Relaxed surfaces of Ti2AuN (P4/nmm)

Miller indices refer to the conventional cell with roughly a = 3.0 Å, c = 11.7 Å. A slab's termination, or an adsorbate's site, needn't be the most stable one. Unless it was free, the lattice is the bulk crystal's, which may come from another functional.

A (001) slab (2 Au, 2 N and 4 Ti atoms), relaxed in r2SCAN:
8
Lattice="2.9855 0 0 0 2.9855 0 0 0 24.6246" pbc="T T F"
Au 2.239 2.239 7.387
Ti 0.746 0.746 9.199
N 0.746 0.746 11.216
Ti 2.239 2.239 11.329
Ti 0.746 0.746 13.296
N 2.239 2.239 13.409
Ti 2.239 2.239 15.426
Au 0.746 0.746 17.238
